Relaxed structures: GeS on SnS

In the stack, the two sheets are strained by up to about 3% to share a cell.

The stack (Ge12S24Sn12), relaxed in r2SCAN+rVV10:
48
Lattice="9.3798 0 0 -4.6084 10.7134 0 0 0 22.7513" pbc="T T F"
Sn 2.908 0.801 6.993
Sn -0.986 2.594 6.984
Sn 4.502 4.383 6.98
Sn 0.609 6.166 6.988
Sn -3.285 7.947 6.986
Sn 2.193 9.73 6.981
S 9.22 0.083 7.361
S 5.316 1.881 7.426
S 1.423 3.653 7.428
S 6.909 5.44 7.407
S 3.011 7.235 7.438
S -0.879 9.011 7.434
S 8.078 2.756 9.543
S 4.167 4.56 9.54
S 0.273 6.321 9.541
S 5.763 8.117 9.542
S 1.865 9.916 9.543
S 2.581 0.974 9.552
Sn -4.478 10.629 9.922
Sn 5.652 1.705 9.974
Sn 1.781 3.482 9.965
Sn -2.138 5.265 9.959
Sn 3.348 7.063 10.004
Sn -0.551 8.841 10
Ge 0.688 3.746 13.131
Ge 5.393 3.743 13.139
Ge 0.74 7.324 13.139
Ge 5.423 7.312 13.148
Ge 0.682 0.189 13.203
Ge 5.366 0.169 13.15
S 6.991 1.943 13.435
S 2.315 1.963 13.426
S 2.327 5.514 13.415
S -2.336 9.091 13.433
S 2.372 9.097 13.433
S -2.355 5.522 13.475
S 4.621 0.165 15.446
S 4.659 3.737 15.442
S 0.001 7.309 15.437
S 4.681 7.304 15.437
S -0.063 0.167 15.5
S -0.045 3.734 15.474
Ge 3.027 1.967 15.729
Ge 7.714 1.966 15.747
Ge 3.06 5.529 15.724
Ge -1.594 9.095 15.733
Ge 3.087 9.098 15.737
Ge -1.625 5.533 15.765
